Relaxed surfaces of Cu16As2Si7Se23 (P1)

Miller indices refer to the conventional cell with roughly a = 10.8 Å, b = 11.8 Å, c = 7.8 Å, alpha = 90.0°, beta = 89.9°, gamma = 90.0°. A slab's termination, or an adsorbate's site, needn't be the most stable one. Unless it was free, the lattice is the bulk crystal's, which may come from another functional.

A (010) slab (2 As, 16 Cu, 23 Se and 7 Si atoms), relaxed in r2SCAN with the first 16 atoms held:
48
Lattice="7.8237 0 0 -0.0967 10.9291 0 0 0 23.991" pbc="T T F"
Cu 5.887 2.631 10.931
Si 2.125 2.683 10.966
Se 3.935 4.046 11.004
Cu 1.887 8.169 10.989
Se -0.047 9.576 10.963
Se 0.116 3.995 11.055
Si 6.024 8.106 11.064
Se 3.989 9.485 11.051
Se 2.093 1.262 12.889
Cu 3.927 5.443 12.936
Se 1.949 6.786 12.928
Se 5.905 1.364 12.976
Si 0.063 5.489 12.952
As 5.888 6.742 12.959
Cu -0.094 10.839 12.982
Si 4.034 10.875 12.966
Se 3.812 4.072 6.798
Se 4.117 9.526 6.871
Se 0.379 9.602 6.917
Se 7.564 4.218 7.016
Cu 1.776 3.274 7.738
Cu 6.184 8.723 7.746
Si 5.66 3.329 7.825
Si 2.251 8.752 7.831
Cu 4.226 5.224 8.85
Se 5.743 1.336 8.911
Cu 3.633 10.759 8.85
Cu 7.595 10.844 8.894
Cu 0.232 5.461 9.034
Se 2.234 6.814 8.993
Se 1.864 1.361 9.141
Se 6.033 6.832 9.172
Se 0.096 4.132 14.798
Se 3.82 9.556 14.8
Cu 2.038 2.728 14.934
Cu 1.767 8.122 14.947
Se 7.681 9.508 14.915
Cu 5.97 2.714 15.014
Se 4.037 4.15 14.991
Cu 5.746 7.959 15.039
Si 4.188 6.109 16.137
Cu 0.268 6.045 16.196
Cu 3.985 0.471 16.312
Se 1.917 1.418 16.895
Se 6.028 1.411 16.979
Se 2.299 6.969 17.005
As -0.033 10.782 17.001
Se 6.04 6.836 17.154

A (010) slab (2 As, 16 Cu, 23 Se and 7 Si atoms), relaxed in r2SCAN with the first 16 atoms held:
48
Lattice="7.8237 0 0 -0.0967 10.9291 0 0 0 24.0273" pbc="T T F"
Se 5.926 1.384 10.87
Se 1.994 6.815 11.002
Cu -0.036 10.904 10.952
Cu 3.966 0.009 11.096
Se 2.009 1.388 11.088
Cu 0.015 5.433 11.083
Cu 3.959 5.469 11.07
Se 5.905 6.844 11.147
Cu 5.887 2.631 12.916
Se -0.047 9.576 12.948
Si 2.125 2.683 12.951
Se 0.116 3.995 13.04
Se 3.935 4.046 12.989
Si 6.024 8.106 13.049
Cu 1.887 8.169 12.974
Se 3.989 9.485 13.036
Se 5.725 6.944 6.927
As 0.049 10.83 6.938
Se 1.903 1.445 6.978
Si 4.004 5.412 6.96
Se 5.887 1.423 7.145
Se 1.993 6.825 7.225
Cu 3.819 0.372 7.718
Cu 7.629 5.896 7.704
Cu 2.076 2.645 9.034
Cu 5.908 8.026 9.042
Si 5.996 2.749 9.051
Se 0.044 4.04 9.101
Se 4.039 4.099 9.069
Si 2.076 8.125 9.122
Se 0.064 9.467 9.088
Se 3.913 9.477 9.168
Se 2.104 1.229 14.851
Se 5.973 1.257 14.88
Se 2.005 6.744 14.907
Si 0.095 5.466 14.983
As 5.886 6.735 14.973
Si 4.04 10.829 14.978
Cu -0.082 10.563 15.138
Cu 3.972 5.261 15.158
Cu 5.818 3.121 16.323
Cu 2.253 3.165 16.273
Cu 1.567 8.651 16.255
Cu 6.318 8.602 16.357
Se 0.117 4.121 16.805
Se 3.902 9.507 16.763
Se 4.039 4.216 17.24
Se 0.049 9.941 17.38

A (001) slab (4 As, 32 Cu, 46 Se and 14 Si atoms), relaxed in r2SCAN with the first 47 atoms held:
96
Lattice="10.9295 0 0 -0.0583 11.7164 0 0 0 28.0767" pbc="T T F"
Cu 2.858 2.921 11.008
Se 6.827 4.875 11.036
Se 1.37 1.007 11.058
As 6.748 0.99 11.088
Cu 8.173 2.856 11.123
Si 2.718 6.818 11.101
Cu 8.078 6.918 11.054
Se 1.332 8.633 11.082
Se 6.791 8.91 11.11
Cu 2.578 10.679 11.053
Si 8.052 10.813 11.238
Cu 5.374 4.848 12.947
Cu 10.829 1.015 12.966
Se 4.108 2.824 13.036
Se 4.046 6.836 12.954
Cu 10.835 8.717 13.029
Cu 5.363 8.848 13.031
Se 9.507 10.713 13.004
Si 5.477 0.986 13.076
Se 9.45 2.929 13.119
As 10.85 4.883 13.123
Se 3.924 10.805 13.117
Se 9.265 6.902 13.183
Cu 2.687 2.878 14.949
Cu 2.616 6.842 14.893
Cu 8.082 10.74 14.926
Se 6.758 0.963 14.974
Se 1.348 4.837 15.032
Se 6.727 8.768 15.022
Se 1.301 8.855 14.989
Se 1.232 0.925 15.069
Cu 8.099 2.929 15.057
Se 6.692 4.956 15.057
Si 2.595 10.718 15.115
Si 8.033 6.927 15.175
Cu 5.397 0.973 16.94
Se 4.123 3.009 16.866
Cu 10.818 4.908 16.889
Se 4.015 6.841 16.943
Se 9.457 6.882 16.949
Cu 10.834 8.865 16.933
Se 3.942 10.758 16.937
Se 9.532 2.875 16.987
Cu 5.364 8.838 16.975
Se 9.38 10.804 17.039
Si 10.828 1.003 17.095
Si 5.382 4.885 17.059
Se 1.043 4.969 6.419
Se 6.443 0.989 6.633
Se 1.437 8.69 6.89
Se 6.987 8.972 6.885
Se 1.236 0.669 7.42
Se 6.75 5.253 7.374
Cu 2.284 6.533 7.593
Cu 2.593 3.937 7.675
Cu 7.665 11.14 7.739
Cu 8.005 2.037 7.853
Si 7.615 7.252 8.146
Si 2.082 10.39 8.173
Cu 0.33 4.94 8.646
Cu 5.789 0.954 8.893
Cu 5.742 8.712 8.928
Cu 0.214 8.933 8.946
Se 4.227 2.988 8.992
Se 9.676 2.943 9.144
Se 9.627 6.964 9.116
Se 4.115 10.64 9.118
Si 5.464 4.884 9.227
Se 4.099 6.859 9.158
Si 10.893 1.028 9.286
Se 9.454 10.8 9.29
Se 1.507 4.894 10.765
Se 1.298 4.946 18.817
Se 6.781 4.881 18.848
As 6.798 1.049 18.859
Se 1.329 1.059 18.855
Cu 2.821 3.068 18.913
Se 1.357 8.761 18.863
Se 6.825 8.827 18.889
Cu 8.188 6.839 19.003
Si 2.641 6.859 18.96
Cu 2.694 10.79 19.018
Cu 8.24 2.922 19.078
Si 8.003 10.785 19.079
Cu 4.821 4.688 20.153
Cu 4.901 8.881 20.196
Si 4.984 0.884 20.275
Cu 10.37 1.164 20.296
Cu 10.42 8.698 20.286
Se 3.897 6.804 20.798
Se 9.377 10.755 20.851
Se 3.948 2.713 21.034
Se 9.415 6.744 21.018
Se 9.499 3.162 21.074
As 0.09 5 21.121
Se 3.92 10.793 21.089

A (1-11) slab (4 As, 32 Cu, 46 Se and 14 Si atoms), relaxed in r2SCAN with the first 36 atoms held:
96
Lattice="13.4974 0 0 -4.6445 13.3073 0 0 0 25.3074" pbc="T T F"
Cu -0.201 12.305 10.808
Cu 6.586 12.324 10.816
Cu -1.067 5.616 10.884
Cu 5.448 5.621 10.884
Se -1.229 10.141 11.033
Se 4.405 3.489 11.07
Se 11.19 3.541 11.066
Se 5.456 10.206 11.063
Cu 8.886 3.879 11.682
Cu -3.518 10.501 11.693
Cu 3.159 10.589 11.688
Cu 2.156 3.882 11.783
Se 1.02 1.795 11.983
Se 7.835 1.769 12.02
Se 2.151 8.439 12.004
Se 8.867 8.44 12.095
Cu -0.141 8.752 12.648
Cu 6.601 8.818 12.649
Cu 5.56 2.142 12.66
Cu 12.227 2.086 12.677
Se 4.402 0.07 12.971
Se -1.223 6.657 13.024
Se 5.497 6.712 13.026
Se 6.55 13.26 13.031
Cu 2.159 0.51 13.645
Cu 10.007 7.051 13.646
Cu 8.904 0.385 13.661
Cu 3.198 7.064 13.71
As 2.057 5.016 13.84
Se 2.892 11.723 13.83
Se 8.753 4.977 13.915
Se -3.566 11.676 13.879
Si -0.13 5.429 14.621
Si 7.67 12.05 14.612
Si 0.733 12.174 14.619
Si 6.492 5.46 14.651
Se 3.481 3.355 7.181
Se -2.163 9.902 7.242
Se 4.54 10.363 7.28
Se 10.295 3.644 7.375
Cu 4.022 5.359 8.019
As 6.726 1.901 8.145
Cu -1.714 11.923 8.106
Se 7.606 8.74 8.233
Se -0.147 1.947 8.331
Se 1.057 8.612 8.322
Cu 1.511 3.72 8.436
Cu 8.231 3.684 8.474
Cu 9.369 10.402 8.473
Cu 2.575 10.454 8.534
Si 4.612 2.489 8.987
Si 5.461 9.335 8.958
Si 11.083 2.463 9.054
Si -1.18 8.943 9.077
Se 10.017 0.361 9.213
Se -2.109 6.847 9.153
Se 3.223 0.465 9.359
Se 4.348 7.144 9.354
Si 7.791 0.812 9.925
As 8.882 7.353 9.941
Si 0.946 0.74 9.987
Si 2.094 7.389 10.008
Se 7.666 5.223 10.117
Se 1.147 5.309 10.106
Se 8.849 11.97 10.132
Se 2.082 12.065 10.134
Se 5.343 3.407 14.696
Se 12.078 3.424 14.749
Se 6.624 9.993 14.724
Se -0.361 10.093 14.716
Si 3.08 3.761 15.583
Si 9.863 3.745 15.688
Se 10.012 8.326 15.724
Si -2.556 10.431 15.682
Se 8.963 1.619 15.774
Cu -0.252 1.692 15.772
Se 2.098 1.688 15.761
Cu 6.66 1.825 15.76
Cu 7.692 8.288 15.848
Se 3.249 8.391 15.835
Cu 0.955 8.5 15.802
As 4.299 10.678 15.984
Se -0.21 6.615 16.612
Se 7.716 13.018 16.637
Se 0.862 13.263 16.637
Se 6.628 6.4 16.681
Cu 4.217 6.52 16.804
Cu -1.537 13.199 16.828
Cu 10.926 6.51 16.856
Cu 5.324 13.11 16.984
Cu 1.727 5.67 17.293
Cu 2.714 12.175 17.44
Se 3.546 4.436 17.716
Se 9.866 4.656 17.671
Se -2.5 11.293 17.677
Se 4.571 11.301 18.361

A (11-1) slab (4 As, 32 Cu, 46 Se and 14 Si atoms), relaxed in r2SCAN with the first 40 atoms held:
96
Lattice="13.3847 0 0 4.4753 13.3652 0 0 0 26.3548" pbc="T T F"
Se 10.092 12.917 10.821
Cu 5.743 4.039 10.923
Se 11.222 6.324 10.861
Cu 11.268 10.849 11.041
Cu 12.362 4.15 11.115
Cu 4.531 10.74 11.088
Se 6.809 11.233 11.702
Se 13.514 11.299 11.701
Se 7.943 4.393 11.772
Se 14.653 4.452 11.78
Cu 7.82 9.06 11.928
Si 9.076 2.411 11.982
Cu 14.524 9.169 11.96
Si 2.382 2.487 12.093
Se 4.564 2.799 12.64
Se 11.225 2.771 12.687
Se 10.153 9.465 12.67
Cu 12.317 0.663 12.876
Se 3.347 9.651 12.875
Cu 5.588 0.648 12.97
As 4.596 7.41 12.99
Si 11.329 7.41 12.991
Se 6.871 7.712 13.639
Se 13.497 7.722 13.569
Se 1.22 1.177 13.685
Se 7.886 1.184 13.689
Cu 7.908 5.585 13.835
Cu 6.813 12.391 13.797
Cu 13.478 12.394 13.83
Cu 14.64 5.606 13.912
Se 10.193 6.044 14.401
Se 3.458 6.089 14.644
Se 9.068 12.581 14.613
Se 15.748 12.717 14.587
Cu 4.486 3.963 14.748
Cu 11.27 3.928 14.779
Si 10.203 10.606 14.788
Si 16.896 10.795 14.911
Se 12.363 10.971 15.418
Se 5.704 11.046 15.466
As 13.344 4.466 7.101
Se 5.659 6.394 7.291
Se 12.145 6.586 7.253
Se 8.935 4.664 7.546
Se 2.233 4.937 7.639
Se 7.896 11.661 8.075
Si 6.84 4.724 8.295
Se 5.561 2.894 8.618
Cu 10.054 3.084 8.8
Se 4.777 9.69 8.839
Cu 3.211 3.248 8.868
Se 12.354 3.181 8.916
Se 11.362 9.692 8.896
Cu 8.994 9.765 8.926
Cu 16.101 8.89 9.126
Si 5.684 7.652 9.212
Si 12.299 7.679 9.237
Cu 6.708 1.25 9.74
Cu 13.436 1.343 9.749
Cu 8.609 5.552 9.779
As 8.999 1.351 9.911
Cu 2.294 5.594 9.906
Se 7.881 7.857 9.858
Se 2.375 1.32 10.049
Se 14.443 7.73 10.048
Si 7.961 12.435 10.116
Se 4.547 6.142 10.619
Se 16.898 12.848 10.699
Si 14.68 13.022 10.925
As 13.48 4.335 15.45
Se 6.83 4.371 15.519
Si 7.975 2.344 15.831
Cu 6.949 8.846 15.75
Cu 13.648 8.836 15.752
Si 1.337 2.398 15.876
Cu 11.884 0.841 16.246
Cu 5.125 0.746 16.263
Se 3.537 2.546 16.432
Se 9.167 9.393 16.382
Se 10.164 2.533 16.474
Cu 10.192 7.238 16.526
Se 15.817 9.564 16.492
Cu 11.803 12.786 16.599
Cu 3.475 7.394 16.677
Cu 5.157 12.811 16.729
Cu 10.157 4.797 16.898
Si 13.874 5.892 17.091
Se 5.763 7.594 17.351
Se 12.452 7.552 17.417
Se 6.939 1.373 17.608
Se 13.651 1.427 17.66
Si 6.823 5.62 17.687
Cu 3.84 4.352 17.912
Se 8.961 6.131 18.327
Se 2.298 6.045 18.355
Se 5.778 4.364 19.172
